Relaxed structures from a DFT study of these cases:
- an O vacancy with added 2 F near the interface of amorphous Al2O3 on amorphous InGaZnO4
- an O vacancy near the interface of amorphous Al2O3 on amorphous InGaZnO4

They can include metastable forms and reference structures, such as a clean host or a free molecule. Learned potentials proposed many of the starting structures, and made any amorphous part.

A periodic cell (Al52F2Ga20In20O157Zn20), relaxed in r2SCAN:
271
Lattice="11 0 0 0 11 0 0 0 25.6374" pbc="T T T"
O 7.602 9.476 0.232
Ga 8.327 3.743 0.314
O 0.311 9.918 0.256
In 2.6 3.94 0.487
Zn 6.969 0.246 0.685
Zn 3.597 0.526 0.687
O 5.741 7.18 0.68
Ga 5.72 5.29 1.084
O 8.997 5.319 1.098
In 3.608 7.502 1.086
O 1.417 7.714 1.148
In 9.438 9.088 1.064
O 5.882 3.219 1.181
In 10.972 6.143 1.175
O 3.865 5.374 1.32
O 3.114 2.197 1.634
O 9.101 2.655 1.618
Zn 0.002 2.892 1.641
O 3.371 9.796 1.594
O 0.432 0.973 1.755
Zn 1.495 9.635 1.856
O 0.945 4.467 2.182
O 5.834 0.274 2.345
O 9.648 7.537 2.549
O 8.813 10.594 2.481
Ga 5.816 2.104 2.576
O 6.413 5.542 2.881
Zn 8.462 5.801 2.952
Ga 10.386 0.305 3.098
O 4.316 7.684 3.102
Ga 2.855 2.014 3.425
Zn 8.854 2.867 3.516
O 0.407 9.72 3.498
In 4.301 9.868 3.485
O 1.051 6.712 3.714
O 7.171 2.064 3.834
O 4.606 2.672 3.886
Zn 4.996 4.682 3.98
Ga 1.343 4.866 3.966
Ga 10.735 7.978 3.988
O 2.922 0.345 4.134
In 7.401 10.906 4.154
O 9.339 4.543 4.269
Zn 2.874 7.115 4.264
In 6.047 7.308 4.312
O 1.648 2.993 4.36
O 10.106 1.456 4.506
O 6.046 9.375 4.465
O 3.207 5.183 4.557
O 7.936 6.9 5.039
Zn 1.617 10.191 5.019
O 2.964 8.827 5.126
Ga 5.704 2.396 5.506
O 6.163 4.203 5.543
O 8.774 10.057 5.522
Zn 0.096 2.939 5.634
O 10.664 8.117 5.792
O 0.83 4.882 5.876
O 6.575 0.87 5.955
In 8.254 4.981 5.972
O 5.066 6.804 6.143
In 2.772 4.011 6.345
In 9.767 0.539 6.54
O 4.11 2.292 6.565
In 8.674 8.236 6.642
Zn 0.274 6.498 6.729
O 0.827 10.733 6.708
In 3.864 8.268 6.932
O 9.679 2.637 7.018
Zn 2.702 0.897 7.089
O 1.458 2.508 7.157
O 4.132 10.37 7.33
Zn 5.612 5.368 7.403
O 9.402 6.272 7.396
O 1.736 7.63 7.595
In 6.317 10.813 7.693
O 7.396 4.444 7.814
O 7 8.802 7.816
Ga 0.774 9.235 7.826
O 3.946 4.482 8.009
O 8.397 0.404 8.183
In 8.049 2.557 8.499
Ga 4.351 2.695 8.524
O 6.028 1.878 8.62
O 10.077 8.992 8.552
In 0.213 3.058 8.762
Zn 8.53 5.509 9.035
O 4.153 8.279 9.037
O 3.276 1.158 9.092
Ga 3.808 10.172 9.232
O 5.871 6.059 9.326
O 1.887 9.743 9.286
O 10.897 1.101 9.433
O 9.426 3.815 9.638
Zn 2.22 7.575 9.569
In 6.258 8.101 9.641
O 5.614 10.387 9.873
Zn 1.585 0.518 10.027
O 1.643 3.873 10.017
Ga 9.949 7.904 10.096
In 9.31 10.997 10.071
O 8.283 7.06 10.216
O 4.498 3.382 10.371
Ga 4.645 5.244 10.399
O 0.449 6.924 10.373
Zn 6.043 1.377 10.536
O 8.002 1.579 10.565
O 3.139 6.378 10.8
Ga 2.841 2.97 11.176
O 9.697 9.366 11.267
O 2.156 1.342 11.647
In 1.154 5.308 11.594
O 3.318 9.343 11.608
In 9.143 2.905 11.703
O 5.855 8.383 11.885
Zn 7.482 6.312 11.966
Ga 4.181 7.45 11.991
O 5.336 5.861 12.107
Zn 5.016 10.281 12.071
O 5.192 1.192 12.203
O 10.898 3.712 12.293
O 8.028 4.561 12.373
O 2.796 4.182 12.536
O 10.141 1.014 12.598
Ga 0.933 1.247 12.988
Ga 9.721 8.987 13.088
Ga 2.173 9.172 13.051
O 8.235 7.8 13.194
O 0.485 8.318 13.329
Zn 4.347 4.697 13.471
O 3.223 7.648 13.544
O 7.804 2.154 13.596
O 0.6 5.652 13.647
Ga 5.965 1.833 13.719
Ga 6.618 8.435 13.76
O 5.957 10.129 13.947
O 1.579 10.712 13.882
Al 7.674 4.034 14.022
O 5.845 3.657 14.077
Al 0.048 4.026 14.089
O 0.912 2.46 14.316
Al 0.613 7.062 14.626
O 9.433 10.027 14.555
In 9.362 1.161 14.658
O 9.377 3.781 14.81
O 7.387 5.582 14.98
O 4.976 1.304 15.236
O 5.658 7.65 15.216
O 3.432 9.533 15.239
O 4.1 5.726 15.28
Al 3.673 7.585 15.341
Al 4.965 10.529 15.348
O 10.168 7.322 15.564
O 1.98 6.885 15.694
Al 1.917 10.441 15.653
O 3.037 3.429 15.799
F 7.563 0.811 15.9
Al 5.79 5.693 15.858
O 0.647 4.289 15.986
Al 2.421 5.099 16.028
Al 8.63 6.488 15.953
Al 1.378 2.53 16.072
Al 9.696 9.122 16.105
O 8.096 8.188 16.228
O 2.213 0.999 16.311
Al 4.558 2.721 16.338
O 10.489 1.877 16.416
O 0.489 9.627 16.368
Al 9.752 3.55 16.666
O 5.735 4.06 16.747
O 5.498 9.773 16.844
Al 6.496 8.252 16.929
O 8.881 5.147 17.129
F 8.895 10.391 17.11
O 8.108 2.769 17.28
O 3.937 7.673 17.291
O 6.564 6.403 17.37
Al 7.272 4.26 17.622
Al 8.001 1.014 17.659
O 2.492 5.235 17.803
O 2.733 10.183 17.758
O 4.31 1.908 17.88
Al 4.174 9.293 17.927
O 1.529 2.605 18.049
Al 0.984 9.59 18.119
Al 2.629 1.065 18.165
Al 2.743 6.869 18.352
O 10.339 3.557 18.477
O 6.565 0.502 18.604
O 1.414 7.952 18.592
Al 10.888 1.839 18.742
Al 1.166 4.329 18.652
O 6.757 8.505 18.702
O 10.288 9.112 18.728
O 0.877 0.244 18.858
O 9.323 0.961 18.915
O 0.136 5.768 18.923
Al 7.209 6.784 19.117
Al 9.467 5.066 19.223
O 7.483 4.748 19.314
O 8.952 6.84 19.315
Al 10.719 7.457 19.327
Al 5.191 1.508 19.409
O 4.581 9.341 19.675
Al 9.513 10.377 19.689
Al 6.434 9.985 19.762
O 3.384 0.918 19.883
O 3.504 6.731 19.943
O 1.927 4.258 20.34
O 6.018 2.809 20.431
O 5.986 6.397 20.359
O 0.503 1.952 20.492
O 8.025 10.139 20.516
Al 0.996 0.22 20.759
O 5.618 0.361 20.848
Al 6.185 4.63 20.782
Al 4.885 7.769 20.771
O 2.1 9.783 20.877
Al 3.796 10.511 20.945
O 9.793 4.714 20.954
Al 2.991 5.489 21.073
O 0.127 7.479 21.055
O 10.451 10.438 21.144
Al 1.366 3.03 21.502
O 6.224 8.772 21.506
O 4.418 4.583 21.644
Al 6.63 1.664 21.797
Al 0.087 5.784 21.838
Al 1.695 8.183 21.798
O 3.633 8.219 22.027
Al 7.628 9.605 22.143
O 1.861 6.279 22.171
O 8.295 2.342 22.251
O 7.216 4.855 22.304
Al 8.894 4.185 22.394
O 2.744 2.465 22.518
O 1.044 0.484 22.575
O 0.485 3.996 22.651
O 3.918 10.944 22.76
Al 4.194 3.379 22.922
Al 10.639 10.255 22.908
O 7.026 0.104 23.008
O 9.092 9.077 23.019
O 5.656 2.403 23.123
O 9.816 5.931 23.119
Al 2.521 0.862 23.328
O 0.802 8.87 23.301
O 5.057 6.431 23.637
Al 6.614 5.754 23.717
Al 4.175 7.901 23.651
Al 5.395 10.82 23.746
Al 9.309 7.46 23.78
Al 8.726 1.711 23.87
O 10.027 0.535 24.215
O 9.344 3.533 24.209
O 7.612 7.157 24.212
Al 0.124 3.946 24.34
O 5.385 9.12 24.274
O 4.102 3.478 24.69
O 2.858 8.039 24.783
O 2.19 0.538 24.988
Al 5.752 2.643 25.022
Al 1.077 8.396 25.031
O 6.727 4.598 25.102
O 5.233 0.81 25.228
O 7.534 1.948 25.187
O 1.023 5.157 25.225
O 10.297 7.666 25.248
Al 6.587 8.213 25.215
O 0.622 2.586 25.353
Al 0.48 0.75 25.516

A periodic cell (Al52F2Ga20In20O157Zn20), relaxed in r2SCAN:
271
Lattice="11 0 0 0 11 0 0 0 25.6374" pbc="T T T"
O 7.577 9.479 0.227
O 0.283 9.917 0.245
Ga 8.297 3.758 0.32
In 2.57 3.949 0.492
Zn 6.952 0.254 0.679
Zn 3.561 0.535 0.687
O 5.708 7.182 0.664
Ga 5.692 5.298 1.085
O 8.964 5.333 1.107
In 3.579 7.508 1.081
O 1.39 7.717 1.141
In 9.414 9.085 1.058
O 5.858 3.23 1.181
In 10.947 6.144 1.183
O 3.837 5.384 1.314
O 3.09 2.204 1.636
O 9.084 2.665 1.611
Zn 10.986 2.893 1.643
O 3.349 9.801 1.589
O 0.412 0.972 1.745
Zn 1.472 9.639 1.846
O 0.93 4.468 2.182
O 5.824 0.279 2.344
O 9.64 7.545 2.548
O 8.798 10.601 2.458
Ga 5.807 2.11 2.575
O 6.393 5.548 2.875
Zn 8.446 5.813 2.971
Ga 10.371 0.3 3.088
O 4.299 7.687 3.092
Ga 2.85 2.02 3.43
Zn 8.851 2.877 3.513
O 0.399 9.724 3.497
In 4.282 9.867 3.482
O 1.04 6.71 3.71
O 7.169 2.07 3.822
O 4.6 2.674 3.889
Zn 4.995 4.681 3.991
Ga 1.337 4.866 3.972
Ga 10.73 7.983 3.987
O 2.913 0.349 4.133
In 7.382 10.902 4.126
O 9.349 4.546 4.268
Zn 2.864 7.113 4.261
In 6.03 7.306 4.306
O 1.639 2.997 4.358
O 10.105 1.464 4.485
O 6.032 9.369 4.454
O 3.205 5.184 4.556
O 7.929 6.885 5.012
Zn 1.611 10.197 5.026
O 2.951 8.825 5.121
Ga 5.716 2.4 5.505
O 6.181 4.204 5.537
O 8.771 10.042 5.471
Zn 0.114 2.945 5.648
O 10.657 8.116 5.792
O 6.572 0.858 5.927
O 0.845 4.889 5.89
In 8.263 4.975 5.976
O 5.063 6.807 6.142
In 2.792 4.025 6.362
In 9.761 0.539 6.478
O 4.138 2.306 6.577
In 8.662 8.227 6.61
Zn 0.277 6.504 6.738
O 0.806 10.735 6.705
In 3.855 8.27 6.931
O 9.7 2.635 7.01
Zn 2.736 0.914 7.097
O 1.485 2.506 7.158
O 4.122 10.376 7.301
Zn 5.633 5.396 7.421
O 9.4 6.282 7.394
O 1.732 7.641 7.603
In 6.335 10.798 7.661
O 7.408 4.443 7.82
O 7.025 8.783 7.812
Ga 0.785 9.252 7.84
O 3.977 4.495 8.008
O 8.421 0.397 8.123
In 8.089 2.554 8.503
Ga 4.412 2.712 8.541
O 6.079 1.876 8.618
O 10.096 9.011 8.601
In 0.248 3.05 8.774
Zn 8.536 5.512 9.04
O 4.161 8.293 9.034
O 3.324 1.167 9.109
Ga 3.845 10.191 9.212
O 5.898 6.094 9.334
O 1.915 9.759 9.279
O 10.937 1.113 9.487
O 9.459 3.818 9.637
Zn 2.251 7.595 9.583
In 6.272 8.14 9.675
O 5.674 10.38 9.774
O 1.697 3.848 10.02
In 9.363 10.911 9.961
Zn 1.629 0.516 10.05
Ga 9.981 7.87 10.121
O 8.315 7.035 10.257
O 4.543 3.412 10.364
Ga 4.688 5.266 10.42
O 0.493 6.905 10.379
Zn 6.166 1.259 10.514
O 8.113 1.518 10.542
O 3.178 6.394 10.818
Ga 2.91 2.948 11.177
O 9.742 9.353 11.273
In 1.226 5.287 11.591
O 3.274 9.355 11.637
O 2.213 1.325 11.672
In 9.218 2.854 11.697
O 5.814 8.473 11.896
Zn 7.514 6.235 12.004
Ga 4.195 7.491 12.008
O 5.394 5.901 12.118
O 5.389 1.255 12.194
O 10.963 3.689 12.281
Zn 4.812 10.426 12.312
O 8.07 4.468 12.406
O 2.87 4.17 12.526
O 10.164 1.051 12.675
Ga 0.979 1.229 13
Ga 9.719 8.929 13.07
Ga 2.113 9.119 13.059
O 8.216 7.777 13.194
O 0.456 8.199 13.33
Zn 4.41 4.695 13.467
O 3.223 7.64 13.562
O 0.725 5.572 13.668
Ga 6.598 8.472 13.713
Ga 5.996 1.827 13.817
O 7.843 2.092 13.868
O 1.364 10.603 13.88
F 3.788 0.33 13.954
O 6.017 10.15 14.032
O 5.894 3.674 14.087
Al 0.105 3.978 14.074
Al 7.733 3.994 14.082
O 0.986 2.436 14.34
Al 0.626 6.969 14.639
O 9.49 9.955 14.56
In 9.455 1.084 14.73
O 9.459 3.811 14.822
O 7.427 5.567 15.013
O 5.707 7.654 15.228
O 4.113 5.733 15.289
Al 4.819 10.629 15.277
Al 3.648 7.576 15.377
O 3.334 9.411 15.38
O 5.352 1.376 15.531
O 10.165 7.224 15.574
Al 1.884 10.428 15.591
O 1.971 6.845 15.74
O 3.091 3.401 15.842
Al 5.811 5.748 15.848
O 0.687 4.253 16.042
Al 9.82 8.985 16.029
Al 1.444 2.505 16.093
Al 2.461 5.072 16.056
Al 8.57 6.505 16.065
O 2.248 0.945 16.327
O 8.193 8.295 16.334
F 8.229 0.129 16.45
Al 4.625 2.752 16.441
O 0.477 9.634 16.381
O 10.546 1.866 16.452
Al 9.827 3.568 16.637
O 5.719 4.154 16.812
O 5.441 9.821 16.799
Al 6.522 8.374 16.883
O 8.039 2.742 17.161
O 8.902 5.114 17.164
O 6.696 6.479 17.317
O 3.947 7.638 17.336
Al 7.286 4.265 17.608
Al 7.883 1.133 17.821
O 2.497 5.218 17.836
Al 4.168 9.289 17.903
O 2.722 10.178 17.881
O 4.258 1.966 17.98
O 1.525 2.578 18.063
Al 0.983 9.594 18.123
Al 2.622 1.045 18.2
Al 2.712 6.868 18.36
O 10.297 3.514 18.476
Al 1.148 4.311 18.642
O 1.351 7.939 18.57
O 10.186 9.118 18.6
O 6.474 0.543 18.67
Al 10.868 1.806 18.687
O 6.747 8.571 18.682
O 9.296 0.87 18.839
O 0.822 0.225 18.86
O 0.098 5.745 18.891
Al 7.189 6.846 19.087
Al 9.433 5.048 19.209
O 7.47 4.71 19.306
O 8.924 6.838 19.298
Al 10.678 7.444 19.279
Al 5.1 1.523 19.499
O 4.561 9.336 19.681
Al 9.479 10.329 19.691
Al 6.378 9.992 19.805
O 3.311 0.91 19.956
O 3.447 6.744 19.967
O 1.876 4.254 20.347
O 5.954 6.401 20.296
O 0.442 1.942 20.474
O 5.987 2.809 20.468
O 7.987 10.176 20.534
Al 0.97 0.219 20.746
Al 6.165 4.637 20.764
Al 4.849 7.763 20.763
O 5.563 0.357 20.9
O 9.759 4.716 20.941
O 2.045 9.759 20.866
O 0.089 7.477 21.01
Al 3.74 10.463 20.974
Al 2.945 5.481 21.076
O 10.435 10.398 21.124
Al 1.308 3.016 21.494
O 6.213 8.756 21.491
O 4.384 4.588 21.636
Al 6.599 1.663 21.829
Al 0.046 5.787 21.817
Al 1.65 8.176 21.783
O 3.609 8.255 22.021
O 1.816 6.288 22.168
Al 7.592 9.612 22.158
O 8.265 2.348 22.261
O 7.185 4.87 22.291
Al 8.866 4.2 22.393
O 2.698 2.478 22.521
O 1.008 0.485 22.56
O 0.433 3.992 22.644
O 3.866 10.936 22.781
Al 4.156 3.388 22.922
Al 10.609 10.252 22.9
O 6.988 0.105 23.024
O 9.062 9.082 23.017
O 5.616 2.408 23.137
O 9.778 5.941 23.098
Al 2.479 0.874 23.327
O 0.763 8.861 23.289
O 5.026 6.444 23.603
Al 4.146 7.914 23.645
Al 6.58 5.762 23.71
Al 9.278 7.464 23.777
Al 5.351 10.831 23.757
Al 8.707 1.73 23.882
O 10 0.54 24.207
O 9.312 3.549 24.214
O 7.58 7.164 24.204
Al 0.096 3.949 24.339
O 5.359 9.126 24.269
O 4.067 3.491 24.691
O 2.828 8.043 24.775
O 2.154 0.545 24.985
Al 5.718 2.654 25.027
Al 1.046 8.392 25.023
O 6.695 4.606 25.095
O 5.201 0.819 25.238
O 7.506 1.956 25.19
O 0.991 5.162 25.223
O 10.268 7.662 25.242
Al 6.56 8.221 25.212
O 0.589 2.588 25.348
Al 0.448 0.752 25.514

A periodic cell (Al52F2Ga20In20O157Zn20, charge +2), relaxed in r2SCAN:
271
Lattice="11 0 0 0 11 0 0 0 25.6374" pbc="T T T"
O 7.589 9.454 0.242
O 0.306 9.894 0.244
Ga 8.311 3.728 0.289
In 2.6 3.931 0.496
Zn 6.966 0.223 0.713
Zn 3.591 0.522 0.713
O 5.724 7.152 0.671
Ga 5.709 5.267 1.084
O 8.989 5.297 1.096
In 3.6 7.491 1.1
In 9.433 9.08 1.06
O 5.875 3.214 1.18
In 10.973 6.128 1.187
O 1.415 7.701 1.156
O 3.857 5.36 1.346
O 9.118 2.698 1.625
Zn 0.031 2.874 1.645
O 3.364 9.794 1.624
O 0.417 0.953 1.748
O 3.106 2.191 1.661
Zn 1.484 9.627 1.853
O 0.942 4.463 2.195
O 5.834 0.286 2.376
O 9.64 7.527 2.544
O 8.793 10.612 2.456
Ga 5.806 2.119 2.587
O 6.408 5.538 2.882
Zn 8.449 5.807 2.945
Ga 10.371 0.294 3.094
O 4.315 7.68 3.111
Ga 2.851 2.023 3.455
Zn 8.868 2.87 3.527
O 0.395 9.716 3.498
In 4.28 9.873 3.517
O 1.044 6.713 3.725
O 7.167 2.108 3.84
O 4.603 2.699 3.902
Zn 4.974 4.705 3.966
Ga 1.333 4.87 3.984
Ga 10.722 7.975 3.986
In 7.377 10.921 4.134
O 2.922 0.366 4.195
O 9.364 4.559 4.246
Zn 2.867 7.119 4.267
In 6.048 7.319 4.309
O 1.639 3.008 4.376
O 10.111 1.469 4.488
O 6.034 9.382 4.487
O 3.201 5.195 4.58
O 7.938 6.901 5.029
Zn 1.594 10.187 5.029
O 2.948 8.828 5.127
Ga 5.708 2.429 5.508
O 8.766 10.072 5.485
O 6.162 4.25 5.561
Zn 0.13 2.945 5.659
O 10.648 8.133 5.79
O 6.574 0.897 5.939
O 0.839 4.913 5.913
In 8.319 4.998 5.962
O 5.051 6.821 6.137
In 2.785 4.073 6.396
In 9.761 0.559 6.493
O 4.129 2.358 6.59
In 8.66 8.256 6.612
Zn 0.289 6.543 6.745
O 0.819 10.766 6.717
In 3.857 8.284 6.939
O 9.697 2.664 7.007
Zn 2.725 0.936 7.058
O 1.489 2.545 7.182
Zn 5.66 5.381 7.337
O 4.133 10.391 7.29
O 9.405 6.303 7.402
O 1.728 7.691 7.613
In 6.338 10.817 7.655
O 7.423 4.457 7.787
O 7.016 8.813 7.802
Ga 0.782 9.302 7.872
O 8.418 0.423 8.143
O 3.997 4.534 8.062
In 8.066 2.558 8.49
Ga 4.381 2.706 8.55
O 6.054 1.894 8.622
O 10.088 9.06 8.609
In 0.225 3.09 8.771
Zn 8.511 5.545 9.025
O 3.297 1.171 9.078
O 4.158 8.326 9.057
O 5.906 6.118 9.224
Ga 3.839 10.234 9.188
O 1.921 9.784 9.325
O 10.918 1.155 9.498
O 9.414 3.842 9.622
Zn 2.212 7.654 9.589
In 6.279 8.163 9.657
O 5.654 10.396 9.802
O 1.626 3.94 10.038
In 9.345 10.965 10.009
Zn 1.615 0.555 10.063
Ga 9.95 7.939 10.136
Ga 4.616 5.284 10.225
O 8.288 7.082 10.221
O 4.488 3.422 10.373
O 0.461 6.977 10.392
Zn 6.096 1.276 10.514
O 8.037 1.549 10.555
O 3.147 6.4 10.732
Ga 2.836 3.042 11.178
O 9.71 9.393 11.306
In 9.181 2.901 11.649
In 1.174 5.411 11.63
O 2.187 1.411 11.66
O 3.322 9.327 11.799
O 5.389 5.89 11.947
Ga 4.181 7.499 11.937
O 5.862 8.439 11.908
Zn 7.487 6.312 11.957
O 5.181 1.207 12.161
O 10.896 3.792 12.272
Zn 4.95 10.309 12.276
O 8.102 4.566 12.359
O 2.794 4.262 12.548
O 10.154 1.12 12.607
Ga 0.972 1.246 13.002
Ga 9.739 8.971 13.117
O 8.251 7.777 13.195
Ga 2.244 9.098 13.311
Zn 4.336 4.933 13.394
O 0.481 8.303 13.446
O 3.233 7.322 13.481
Ga 5.873 2.044 13.598
O 7.737 2.177 13.696
O 0.546 5.668 13.686
Ga 6.637 8.42 13.775
O 5.851 3.85 13.933
O 1.484 10.739 13.9
Al 7.726 4.064 14.016
O 6.074 10.15 14.001
Al 0.046 4.037 14.089
O 0.979 2.525 14.277
In 9.376 1.171 14.606
O 9.371 10.045 14.556
Al 0.561 7.043 14.722
O 9.399 3.76 14.792
O 7.431 5.579 14.987
O 3.077 9.226 15.086
O 5.037 1.462 15.187
O 5.643 7.593 15.187
O 4.1 5.659 15.335
Al 3.629 7.492 15.302
Al 5.759 10.906 15.537
O 1.95 6.779 15.742
O 10.128 7.317 15.68
Al 1.876 10.406 15.657
O 3.007 3.395 15.839
Al 5.81 5.646 15.819
F 7.308 0.614 15.981
O 0.615 4.243 16.045
Al 8.575 6.5 16.048
Al 1.371 2.488 16.058
Al 2.409 5.048 16.065
Al 9.658 9.138 16.114
O 8.035 8.239 16.224
O 2.211 0.97 16.305
O 10.492 1.835 16.33
Al 4.53 2.739 16.373
O 0.415 9.646 16.391
Al 9.8 3.522 16.642
O 5.769 4.016 16.714
O 5.438 9.756 16.789
Al 6.413 8.197 16.9
O 8.879 5.076 17.14
F 8.906 10.474 17.104
O 8.12 2.663 17.214
O 6.612 6.371 17.328
O 3.962 7.645 17.289
Al 7.298 4.164 17.604
O 2.688 10.14 17.712
Al 8.025 0.977 17.766
O 2.495 5.19 17.839
O 4.321 1.855 17.873
Al 4.14 9.283 17.892
Al 2.618 1.019 18.149
O 1.511 2.549 18.072
Al 0.944 9.561 18.111
Al 2.74 6.848 18.328
O 10.323 3.494 18.484
O 6.553 0.452 18.614
O 1.383 7.912 18.569
Al 1.165 4.279 18.654
O 6.712 8.464 18.677
O 10.247 9.076 18.731
Al 10.904 1.806 18.826
O 0.862 0.197 18.894
O 0.118 5.71 18.942
O 9.331 0.94 18.995
Al 7.185 6.748 19.088
Al 9.439 5.002 19.222
O 7.47 4.676 19.295
O 8.934 6.788 19.289
Al 10.697 7.414 19.29
Al 5.169 1.464 19.425
O 4.555 9.316 19.653
Al 9.514 10.331 19.73
Al 6.413 9.923 19.775
O 3.375 0.874 19.87
O 3.486 6.708 19.93
O 1.915 4.217 20.346
O 5.967 6.35 20.328
O 5.998 2.765 20.436
O 0.503 1.907 20.548
O 8.012 10.089 20.52
Al 4.864 7.732 20.746
Al 0.998 0.169 20.791
Al 6.17 4.586 20.772
O 5.604 0.317 20.854
O 2.103 9.74 20.886
Al 3.797 10.479 20.948
O 9.767 4.668 20.958
Al 2.984 5.454 21.048
O 0.121 7.428 21.029
O 10.456 10.376 21.173
Al 1.375 3.001 21.528
O 6.209 8.732 21.479
O 4.401 4.553 21.643
Al 6.612 1.622 21.809
Al 0.059 5.724 21.844
Al 1.699 8.163 21.806
O 3.628 8.168 22.028
O 1.833 6.262 22.128
Al 7.608 9.566 22.153
O 8.276 2.305 22.256
O 7.194 4.824 22.294
Al 8.858 4.136 22.395
O 2.743 2.427 22.534
O 1.048 0.423 22.605
O 0.496 3.99 22.657
O 3.914 10.905 22.768
Al 4.187 3.354 22.934
Al 10.626 10.215 22.938
O 7.012 0.07 23.012
O 9.075 9.044 23.03
O 5.644 2.371 23.133
O 9.799 5.909 23.113
Al 2.524 0.825 23.348
O 0.783 8.811 23.298
O 5.04 6.391 23.638
Al 6.604 5.728 23.712
Al 4.173 7.873 23.657
Al 9.298 7.43 23.793
Al 5.386 10.794 23.765
Al 8.714 1.676 23.876
O 10.015 0.506 24.221
O 9.337 3.508 24.198
O 7.598 7.129 24.214
Al 0.118 3.927 24.346
O 5.386 9.087 24.268
O 4.097 3.461 24.7
O 2.855 8.016 24.786
O 2.193 0.52 25.009
Al 5.742 2.617 25.03
Al 1.072 8.363 25.037
O 6.723 4.576 25.095
O 5.231 0.785 25.248
O 7.535 1.93 25.203
O 1.017 5.141 25.23
Al 6.584 8.19 25.221
O 10.287 7.637 25.259
O 0.614 2.565 25.35
Al 0.476 0.73 25.514
